Relaxed structures: AlP/GaP on Al0.1875Ga0.8125P(001)

Each layer is strained to the substrate's lattice, and an alloy is one quasirandom cell.

A superlattice of the two layers (Al6Ga6P12), relaxed in r2SCAN:
24
Lattice="3.8467 0 0 0 3.8467 0 0 0 32.745" pbc="T T T"
Al 0 0 0.695
P 1.923 0 2.064
Al 1.923 1.923 3.434
P 0 1.923 4.804
Al 0 0 6.174
P 1.923 0 7.544
Al 1.923 1.923 8.914
P 0 1.923 10.284
Al 0 0 11.655
P 1.923 0 13.025
Al 1.923 1.923 14.395
P 0 1.923 15.758
Ga 0 0 17.123
P 1.923 0 18.483
Ga 1.923 1.923 19.842
P 0 1.923 21.201
Ga 0 0 22.56
P 1.923 0 23.919
Ga 1.923 1.923 25.278
P 0 1.923 26.636
Ga 0 0 27.994
P 1.923 0 29.351
Ga 1.923 1.923 30.71
P 0 1.923 32.076
